Relaxed surfaces of BaSrNi4V4O16 (I-4c2)

Miller indices refer to the conventional cell with roughly a = 12.2 Å, c = 8.3 Å. A slab's termination, or an adsorbate's site, needn't be the most stable one. Unless it was free, the lattice is the bulk crystal's, which may come from another functional.

A (101) slab (4 Ba, 16 Ni, 64 O, 4 Sr and 16 V atoms), relaxed in r2SCAN+U with the first 44 atoms held:
104
Lattice="9.6261 0 0 1.8009 9.4561 0 0 0 30.1579" pbc="T T F"
Ba 9.626 7.966 12.489
O 5.03 1.645 12.666
O 2.593 4.663 12.698
V 0.899 4.688 12.805
Ni 6.081 7.724 13.047
O 4.735 9.348 12.961
O 10.008 3.073 13.173
O 7.326 6.109 13.249
V 6.927 4.461 13.329
O 5.232 4.366 13.385
V 3.052 9.221 13.362
O 7.713 1.231 13.539
Ni 3.913 5.914 13.646
O 2.603 7.585 13.753
V 6.022 1.039 13.904
O 7.505 8.831 14.02
O 10.125 5.758 14.061
Sr 3.012 2.493 14.211
O 0.958 0.829 14.652
Ni 9.109 2.248 14.777
O 7.664 3.807 14.764
O 5.222 7.135 14.791
O 3.151 5.144 15.345
O 5.581 1.862 15.367
Ni 1.744 6.717 15.376
O 9.947 8.184 15.516
Ba 7.825 6.476 15.934
O 3.265 0.184 16.143
O 0.756 3.144 16.112
V 4.774 7.971 16.25
O 8.268 1.412 16.406
Ni 6.925 3.038 16.493
O 3.09 7.766 16.619
O 5.571 4.564 16.694
O 3.467 2.833 16.83
V 3.878 4.479 16.775
V 9.629 9.239 16.808
O 10.477 5.856 16.984
Ni 4.741 1.247 17.092
O 7.938 9.104 17.198
V 9.972 4.231 17.349
O 8.278 4.23 17.466
O 5.75 7.379 17.506
Sr 1.211 1.002 17.657
O 7.252 0.88 8.029
O 2.117 1.575 8.546
O 6.704 8.201 8.521
Ni 3.647 0.231 8.655
Ba 11.261 9.441 9.101
O 6.839 3.244 9.35
O 4.351 6.128 9.345
V 6.608 1.554 9.385
O 2.062 4.352 9.368
O 9.288 7.429 9.627
O 4.855 1.365 9.666
V 1.761 2.722 9.789
Ni 10.644 5.953 9.786
V 7.524 7.439 9.794
O 7.132 5.81 9.996
O 4.434 8.859 10.085
O 9.676 2.617 10.2
Ni 8.261 4.225 10.277
O 2.223 7.238 10.544
V 3.966 7.216 10.488
O 7.55 0.883 10.672
Sr 4.815 4.044 10.729
O 2.756 2.311 11.109
Ni 3.932 0.582 11.319
O 9.736 5.252 11.344
O 7.039 8.292 11.266
Ni 8.727 1.933 11.921
O 7.461 3.587 11.939
O 4.682 6.636 11.965
O 0.284 0.274 12.061
O 10.615 8.749 18.109
O 6.153 2.319 18.2
O 3.364 5.348 18.186
Ni 2.119 7.027 18.205
O 1.113 3.671 18.816
Ni 6.875 8.403 18.837
O 3.767 0.7 18.85
O 8.099 6.709 19.054
O 3.287 8.129 19.404
Ba 5.997 4.92 19.5
O 8.615 1.675 19.605
V 6.871 1.689 19.662
Ni 2.539 4.761 19.87
O 10.794 6.391 19.917
O 6.395 0.049 20.032
O 3.649 3.172 20.195
V 3.269 1.527 20.332
O 1.504 1.484 20.448
Ni 9.794 2.988 20.359
V 9.098 6.278 20.363
O 5.92 7.637 20.528
O 8.797 4.635 20.77
V 4.142 7.498 20.769
Sr 11.003 8.958 20.766
O 6.488 2.699 20.871
O 3.857 5.818 20.851
Ni 7.185 8.743 21.499
O 4.093 0.758 21.595
O 8.766 7.436 21.596
O 3.394 8.227 22.04

A (112) slab (6 Ba, 24 Ni, 96 O, 6 Sr and 24 V atoms), relaxed in r2SCAN+U with the first 72 atoms held:
156
Lattice="9.6261 0 0 0 17.3581 0 0 0 29.6844" pbc="T T F"
Ni 8.343 4.34 12.35
Ni 3.545 0 12.357
V 6.574 1.498 12.661
V 1.803 2.883 12.67
O 4.735 10.135 12.849
O 9.514 11.593 12.849
Ba 0 0 12.965
Sr 4.813 4.34 12.965
O 0.161 5.765 12.98
O 4.674 7.223 12.977
Ba 0 8.679 12.965
Sr 4.813 13.019 12.965
O 9.465 14.444 12.95
O 4.952 15.902 12.953
O 4.891 1.456 13.081
O 0.112 2.914 13.082
V 3.052 10.177 13.269
V 7.823 11.562 13.26
Ni 6.081 8.679 13.574
Ni 1.283 13.019 13.581
O 7.551 1.453 14.05
O 2.795 2.948 14.047
O 7.505 10.081 14.028
O 2.759 11.667 14.03
O 7.443 4.46 14.149
O 2.652 17.206 14.175
O 2.603 8.831 14.277
O 7.382 12.898 14.276
O 7.326 7.277 14.4
O 7.372 15.905 14.422
O 2.593 5.731 14.468
O 2.557 14.37 14.451
V 5.678 15.86 14.529
V 0.899 5.796 14.556
Ni 3.913 1.424 14.842
Ni 8.726 2.933 14.842
Ni 3.913 7.256 14.842
Ni 8.726 14.425 14.842
V 6.927 5.796 15.128
O 5.232 5.731 15.216
O 5.268 14.37 15.234
V 2.147 15.86 15.155
O 0.499 7.277 15.285
O 0.453 15.905 15.263
O 5.222 8.831 15.408
O 0.443 12.898 15.408
O 0.382 4.46 15.536
O 5.173 17.206 15.509
O 0.274 1.453 15.635
O 5.03 2.948 15.637
O 0.32 10.081 15.657
O 5.066 11.667 15.655
Ni 1.744 8.679 16.111
Ni 6.542 13.019 16.103
V 4.774 10.177 16.415
V 0.003 11.562 16.424
O 2.934 1.456 16.603
O 7.713 2.914 16.603
Ba 7.825 0 16.719
Sr 3.012 4.34 16.719
O 7.664 5.765 16.704
O 3.151 7.223 16.707
Ba 7.825 8.679 16.719
Sr 3.012 13.019 16.719
O 7.986 14.444 16.734
O 2.873 15.902 16.731
O 3.09 10.135 16.835
O 7.938 11.593 16.836
V 1.251 1.498 17.023
V 6.022 2.883 17.014
Ni 4.28 0 17.327
Ni 9.109 4.34 17.335
O 9.179 9.307 7.813
O 4.522 12.504 7.933
O 4.046 9.771 8.153
O 8.747 12.032 8.202
Ni 5.617 8.727 8.732
Ni 0.785 12.992 8.726
V 8.536 10.428 8.827
V 3.782 11.347 8.836
O 2.025 11.517 9.144
O 6.885 7.324 9.16
Ba 1.696 8.722 9.203
O 6.804 10.226 9.222
O 2.102 14.346 9.193
Sr 6.462 12.858 9.452
O 9.454 10.246 10.275
O 4.601 11.454 10.347
O 4.618 8.467 10.385
O 9.471 13.166 10.409
O 9.384 7.102 10.541
O 4.612 14.505 10.59
V 7.628 7.121 10.661
V 2.853 14.546 10.688
O 9.275 15.951 10.706
O 4.45 5.664 10.807
Ni 5.813 10.034 11.095
Ni 1.04 11.649 11.081
Ni 1.091 5.801 11.283
O 7.127 14.409 11.299
V 8.869 14.506 11.327
Ni 5.918 15.87 11.274
O 7.268 5.65 11.414
V 4.052 7.141 11.365
O 2.313 7.25 11.359
O 2.498 16.039 11.406
O 6.923 0.149 11.658
O 2.157 4.215 11.658
O 7.111 8.456 11.718
O 2.339 13.228 11.759
O 2.159 1.403 11.918
O 6.896 2.989 11.914
O 2.093 10.122 11.87
O 6.838 11.635 11.871
O 5.666 1.403 17.767
O 0.93 2.989 17.771
O 5.732 10.122 17.815
O 0.987 11.635 17.813
O 5.486 13.228 17.925
O 0.902 0.149 18.026
O 5.668 4.215 18.027
O 0.714 8.456 17.967
O 0.557 5.65 18.271
V 3.773 7.141 18.319
O 5.512 7.25 18.325
O 5.327 16.039 18.278
Ni 6.734 5.801 18.402
O 0.698 14.409 18.386
V 8.583 14.506 18.357
Ni 1.908 15.87 18.411
Ni 2.012 10.034 18.589
Ni 6.786 11.649 18.603
O 3.375 5.664 18.878
V 0.197 7.121 19.023
V 4.972 14.546 18.997
O 8.176 15.951 18.979
O 8.067 7.102 19.143
O 3.213 14.505 19.095
O 3.207 8.467 19.3
O 3.224 11.454 19.338
O 7.98 13.166 19.275
O 7.997 10.246 19.409
Sr 1.363 12.858 20.232
O 0.94 7.324 20.524
Ba 6.129 8.722 20.481
O 1.022 10.226 20.462
O 5.8 11.517 20.54
O 5.723 14.346 20.491
V 4.043 11.347 20.848
V 8.915 10.428 20.857
Ni 2.208 8.727 20.953
Ni 7.04 12.992 20.958
O 3.779 9.771 21.532
O 8.705 12.032 21.482
O 3.303 12.504 21.751
O 8.272 9.307 21.872

A (100) slab (4 Ba, 16 Ni, 64 O, 4 Sr and 16 V atoms, net moment 0.1 μB), relaxed in r2SCAN+U with the first 48 atoms held:
104
Lattice="8.3271 0 0 0 12.274 0 0 0 28.0881" pbc="T T F"
O 8.271 2.168 11.807
O 2.153 4.013 11.808
O 6.316 8.261 11.808
O 4.107 10.106 11.807
O 6.452 0.036 11.873
Ni 6.245 2.074 11.928
Ni 4.164 4.075 11.916
Ni 0 8.199 11.916
Ni 2.082 10.2 11.928
O 2.288 12.238 11.873
O 4.22 1.953 12.022
O 6.175 4.183 11.978
O 2.011 8.091 11.978
O 0.056 10.321 12.022
V 7.281 5.158 12.893
V 3.118 7.116 12.893
V 3.118 0.979 12.952
V 7.281 11.295 12.952
O 0.056 4.184 13.823
O 4.22 8.09 13.823
O 2.011 1.954 13.867
Ni 0 2.062 13.929
Ni 2.082 4.063 13.917
Ni 6.245 8.211 13.917
Ni 4.164 10.212 13.929
O 6.175 10.32 13.867
O 6.316 2.124 14.037
O 4.107 3.969 14.037
O 2.288 6.101 13.972
O 6.452 6.173 13.972
O 8.271 8.305 14.037
O 2.153 10.15 14.037
O 8.094 0.028 14.051
O 3.93 12.246 14.051
V 5.21 3.039 15.012
V 1.046 9.235 15.012
Sr 2.082 0 15.991
Sr 6.245 0 15.991
O 0.233 1.94 15.963
O 4.397 1.94 16.019
O 1.875 4.118 15.955
O 6.039 4.118 16.027
Ba 0 6.137 15.991
Ba 4.164 6.137 15.991
O 1.875 8.156 16.027
O 6.039 8.156 15.955
O 0.233 10.334 16.019
O 4.397 10.334 15.963
O 4.25 2.233 7.973
O 0.087 10.041 7.973
O 6.287 4.188 8.132
O 2.124 8.086 8.132
V 5.227 3.175 8.941
V 1.064 9.099 8.941
Ba 3.937 0.11 9.68
Ba 8.1 12.164 9.68
O 1.73 1.925 9.793
O 0.392 4.344 9.825
Sr 6.586 6.086 9.765
Sr 2.423 6.188 9.765
O 4.556 7.929 9.825
O 5.893 10.349 9.793
O 6.046 1.952 9.931
O 4.296 4.322 9.919
O 0.133 7.952 9.919
O 1.882 10.323 9.931
V 1.041 3.109 10.761
V 5.204 9.165 10.76
O 3.963 6.104 11.881
O 8.127 6.17 11.881
V 1.047 3.035 16.933
V 5.211 9.238 16.933
O 2.174 2.088 17.918
O 8.245 3.98 17.93
O 4.081 8.293 17.926
O 6.337 10.185 17.922
Ni 4.147 2.032 17.957
Ni 6.257 4.079 17.971
Ni 2.095 8.198 17.973
Ni 8.312 10.245 17.955
O 8.069 0.042 18.082
O 3.911 12.236 18.084
O 2.313 6.119 18.153
O 6.48 6.158 18.152
O 6.082 2 18.376
O 4.309 4.136 18.38
O 0.148 8.142 18.387
O 1.921 10.28 18.368
V 7.247 0.997 19.235
V 3.086 11.278 19.231
V 3.161 5.14 19.264
V 7.327 7.134 19.267
Ni 1.918 1.966 19.887
Ni 0.174 4.161 19.887
Ni 4.332 8.106 19.887
Ni 6.076 10.303 19.887
O 8.298 2.148 20.079
O 2.11 3.975 20.095
O 6.276 8.3 20.096
O 4.137 10.127 20.077
O 2.325 0.116 20.242
O 6.491 12.15 20.244
O 8.102 6.015 20.266
O 3.94 6.251 20.264

A (110) slab (4 Ba, 16 Ni, 64 O, 4 Sr and 16 V atoms), relaxed in r2SCAN+U with the first 56 atoms held:
104
Lattice="8.3271 0 0 4.1636 8.6791 0 0 0 33.1581" pbc="T T F"
Ni 4.164 1.424 12.24
Sr 2.082 4.34 12.24
Sr 6.245 4.34 12.24
Ni 4.164 7.256 12.24
O 6.175 1.456 12.36
O 10.48 7.223 12.36
Ni 2.082 0 13.646
O 3.93 2.948 13.591
O 8.094 2.988 13.631
O 4.397 5.731 13.591
O 8.561 5.691 13.631
O 8.383 0.152 13.665
V 7.281 1.498 13.696
V 9.373 7.181 13.696
O 8.271 8.527 13.665
O 2.288 1.402 15.126
V 3.118 2.883 15.081
O 10.338 4.219 15.123
O 6.316 4.46 15.123
V 5.21 5.796 15.081
O 6.039 7.277 15.126
O 6.452 1.453 15.177
Ni 8.327 4.34 15.156
O 10.202 7.226 15.177
O 4.22 2.914 16.427
O 4.107 5.765 16.427
Ba 0 0 16.579
Ba 4.164 0 16.579
Ni 6.245 2.933 16.579
Ni 10.409 5.746 16.579
O 8.271 2.914 16.731
O 8.383 5.765 16.731
O 1.875 1.402 18.032
O 6.039 1.453 17.981
O 2.153 4.219 18.035
Ni 4.164 4.34 18.003
O 6.175 4.46 18.035
O 10.615 7.226 17.981
O 6.452 7.277 18.032
V 9.373 2.883 18.077
V 7.281 5.796 18.077
Ni 2.082 0 19.512
O 4.107 0.152 19.493
V 5.21 1.498 19.462
O 4.397 2.988 19.527
O 3.93 5.691 19.527
V 11.445 7.181 19.462
O 4.22 8.527 19.493
O 8.561 2.948 19.567
O 8.094 5.731 19.567
O 6.316 1.456 20.798
O 10.338 7.223 20.798
Ni 8.327 1.424 20.919
Sr 2.082 4.34 20.919
Sr 6.245 4.34 20.919
Ni 8.327 7.256 20.919
O 3.84 6.097 7.833
Ba 3.994 0.338 8.072
O 4.199 2.915 8.15
Ni 5.298 5.946 9.034
O 10.083 4.702 9.115
V 11.092 6.065 9.161
O 6.804 7.096 9.24
O 10.153 7.466 9.193
O 1.896 1.228 9.317
O 6.003 1.479 9.401
V 5.191 2.956 9.464
O 6.343 4.348 9.477
Ni 8.289 4.384 9.574
O 3.9 5.939 10.541
V 1.054 1.39 10.722
Ni 6.262 0.053 10.796
O 8.613 2.947 10.803
V 7.416 7.174 10.842
O 8.238 0.086 10.873
O 8.399 8.582 10.875
O 4.329 3.039 10.954
O 8.233 5.69 11.036
O 2.152 1.38 12.096
O 6.189 7.178 12.05
O 2.01 1.391 21.124
O 6.323 7.225 21.063
O 4.291 5.657 22.117
O 4.198 0.107 22.322
O 3.882 2.904 22.335
O 8.11 2.94 22.306
O 8.631 5.797 22.343
V 5.116 7.168 22.313
O 12.391 8.573 22.316
Ni 10.368 8.677 22.339
V 3.098 1.399 22.473
Ni 4.226 4.388 23.547
V 7.201 2.877 23.749
O 6.084 4.159 23.703
O 6.367 1.426 23.762
V 9.465 5.981 23.847
O 5.713 7.143 23.844
O 2.35 4.575 23.921
O 10.419 7.407 23.935
O 2.251 1.42 23.998
Ni 1.671 3.062 24.735
Ba 8.241 0 25.039
O 8.523 5.794 25.141
O 8.247 2.674 25.171
